Relaxed structures: Ag(001) on LaAlO3(10−10) (rhombohedral perovskite structure)

The metal film is strained to fit the substrate, and the learned potential PET-MAD placed it. DFT then relaxed the substrate's upper half and the film's two nearest planes, with the rest of the film rigid.

The substrate's slab alone (24 Al, 24 La and 72 O atoms), relaxed in r2SCAN+rVV10:
120
Lattice="4.056 -9.9083 0 14.1304 0 0 0 0 28.9636" pbc="T T F"
O 7.016 -8.366 5.501
O 13.299 -6.458 5.5
O 4.988 -3.412 5.501
O 11.271 -1.504 5.5
La 8.982 -7.933 6.414
La 15.004 -5.385 6.414
La 6.955 -2.979 6.414
La 12.976 -0.43 6.414
O 16.021 -8.204 6.619
O 7.731 -5.211 6.62
O 13.993 -3.25 6.619
O 5.703 -0.256 6.62
Al 6.019 -9.119 6.667
Al 12.059 -6.616 6.667
Al 3.991 -4.165 6.667
Al 10.031 -1.662 6.667
O 3.483 -5.816 6.94
O 10.541 -5.791 6.939
O 1.455 -0.862 6.94
O 8.513 -0.837 6.939
O 4.624 -8.256 7.311
O 11.666 -8.208 7.312
O 2.596 -3.302 7.311
O 9.638 -3.253 7.312
Al 17.16 -7.419 7.869
Al 9.093 -4.97 7.87
Al 15.132 -2.465 7.869
Al 7.065 -0.016 7.87
La 14.159 -8.623 8.011
La 6.109 -6.216 8.011
La 12.131 -3.669 8.011
La 4.08 -1.262 8.011
O 7.168 -8.876 8.05
O 13.05 -5.984 8.05
O 5.14 -3.922 8.05
O 11.022 -1.03 8.05
O 8.605 -6.692 8.636
O 15.605 -6.535 8.636
O 6.577 -1.738 8.636
O 13.577 -1.581 8.636
O 9.688 -9.088 8.993
O 16.726 -9.02 8.992
O 7.66 -4.134 8.993
O 14.698 -4.066 8.992
O 12.225 -9.685 9.473
O 3.985 -6.816 9.473
O 10.197 -4.731 9.473
O 1.957 -1.861 9.473
La 5.013 -9.512 9.594
Al 8.104 -8.254 9.596
La 11.067 -7.043 9.595
Al 14.153 -5.771 9.596
La 2.985 -4.558 9.594
Al 6.076 -3.3 9.596
La 9.039 -2.089 9.595
Al 12.125 -0.817 9.596
O 13.668 -7.5 10.194
O 6.546 -7.362 10.194
O 11.64 -2.546 10.194
O 4.518 -2.408 10.194
O 7.598 -9.84 10.493
O 12.681 -4.996 10.493
O 5.57 -4.886 10.493
O 10.653 -0.042 10.493
Al 13.128 -9.078 11.063
La 16.221 -7.825 11.053
Al 5.055 -6.616 11.062
La 8.138 -5.34 11.054
Al 11.1 -4.123 11.063
La 14.193 -2.871 11.053
Al 3.027 -1.662 11.062
La 6.11 -0.386 11.054
O 9.008 -7.641 11.174
O 15.228 -5.575 11.174
O 6.98 -2.687 11.174
O 13.2 -0.621 11.174
O 4.506 -8.322 11.652
O 11.54 -8.247 11.652
O 2.478 -3.368 11.652
O 9.512 -3.293 11.652
O 3.607 -5.847 12.02
O 10.607 -5.688 12.02
O 1.579 -0.893 12.02
O 8.579 -0.734 12.02
O 14.053 -8.443 12.611
O 6.16 -6.42 12.611
O 12.025 -3.489 12.611
O 4.132 -1.465 12.611
La 7.077 -8.718 12.652
La 13.096 -6.162 12.652
La 5.049 -3.764 12.652
La 11.068 -1.208 12.652
Al 10.113 -7.412 12.781
Al 2.046 -4.964 12.78
Al 8.085 -2.458 12.781
Al 0.018 -0.01 12.78
O 9.562 -9.129 13.333
O 16.607 -9.08 13.333
O 7.534 -4.175 13.333
O 14.579 -4.126 13.333
O 8.669 -6.586 13.72
O 15.725 -6.565 13.719
O 6.641 -1.632 13.72
O 13.697 -1.611 13.719
O 5.203 -9.129 14.036
Al 15.216 -8.217 13.984
O 11.472 -7.183 14.036
Al 7.147 -5.766 13.984
O 3.175 -4.175 14.036
Al 13.188 -3.263 13.984
O 9.444 -2.229 14.036
Al 5.119 -0.812 13.984
La 12.252 -9.404 14.245
La 4.202 -6.998 14.245
La 10.224 -4.449 14.245
La 2.174 -2.044 14.245
O 14.234 -8.997 15.144
O 5.901 -5.9 15.145
O 12.206 -4.043 15.144
O 3.873 -0.946 15.145

The strained film alone (68 Ag atoms), relaxed in r2SCAN+rVV10:
68
Lattice="4.056 -9.9083 0 14.1304 0 0 0 0 28.9636" pbc="T T F"
Ag 10.33 -9.442 17.424
Ag 14.247 -8.86 17.424
Ag 4.034 -8.277 17.424
Ag 7.951 -7.694 17.424
Ag 11.869 -7.111 17.424
Ag 15.786 -6.528 17.424
Ag 5.573 -5.945 17.424
Ag 9.491 -5.362 17.424
Ag 13.408 -4.78 17.424
Ag 3.195 -4.197 17.424
Ag 7.112 -3.614 17.424
Ag 11.03 -3.031 17.424
Ag 14.947 -2.448 17.424
Ag 4.734 -1.865 17.424
Ag 8.652 -1.283 17.424
Ag 12.569 -0.7 17.424
Ag 2.356 -0.117 17.424
Ag 8.371 -9.733 19.441
Ag 12.289 -9.15 19.441
Ag 16.206 -8.568 19.441
Ag 5.993 -7.985 19.441
Ag 9.911 -7.402 19.441
Ag 13.828 -6.819 19.441
Ag 3.615 -6.236 19.441
Ag 7.532 -5.653 19.441
Ag 11.45 -5.071 19.441
Ag 15.367 -4.488 19.441
Ag 5.154 -3.905 19.441
Ag 9.072 -3.322 19.441
Ag 12.989 -2.739 19.441
Ag 2.776 -2.156 19.441
Ag 6.694 -1.573 19.441
Ag 10.611 -0.991 19.441
Ag 0.398 -0.408 19.441
Ag 10.332 -9.44 21.514
Ag 14.249 -8.857 21.514
Ag 4.036 -8.274 21.514
Ag 7.954 -7.691 21.514
Ag 11.871 -7.109 21.514
Ag 15.789 -6.526 21.514
Ag 5.576 -5.943 21.514
Ag 9.493 -5.36 21.514
Ag 13.41 -4.777 21.514
Ag 3.197 -4.194 21.514
Ag 7.115 -3.612 21.514
Ag 11.032 -3.029 21.514
Ag 14.95 -2.446 21.514
Ag 4.737 -1.863 21.514
Ag 8.654 -1.28 21.514
Ag 12.572 -0.697 21.514
Ag 2.359 -0.115 21.514
Ag 8.373 -9.732 23.552
Ag 12.291 -9.149 23.552
Ag 16.208 -8.566 23.552
Ag 5.995 -7.983 23.552
Ag 9.912 -7.4 23.552
Ag 13.83 -6.817 23.552
Ag 3.617 -6.234 23.552
Ag 7.534 -5.652 23.552
Ag 11.452 -5.069 23.552
Ag 15.369 -4.486 23.552
Ag 5.156 -3.903 23.552
Ag 9.073 -3.32 23.552
Ag 12.991 -2.737 23.552
Ag 2.778 -2.155 23.552
Ag 6.695 -1.572 23.552
Ag 10.613 -0.989 23.552
Ag 0.4 -0.406 23.552
